Relaxed surfaces of GeTe (R-3m)

Miller indices refer to the conventional cell with roughly a = 4.0 Å, c = 24.8 Å. A slab's termination, or an adsorbate's site, needn't be the most stable one. Unless it was free, the lattice is the bulk crystal's, which may come from another functional.

A (0001) slab (4 Ge and 4 Te atoms), relaxed in r2SCAN+rVV10:
8
Lattice="4.0018 0 0 -2.0009 3.4657 0 0 0 27.2763" pbc="T T F"
Te 0 0 7.133
Ge 2.001 1.155 8.611
Ge 0 2.31 10.454
Te 0 0 11.939
Te 0 2.31 15.337
Ge 0 0 16.823
Ge 2.001 1.155 18.665
Te 0 2.31 20.143
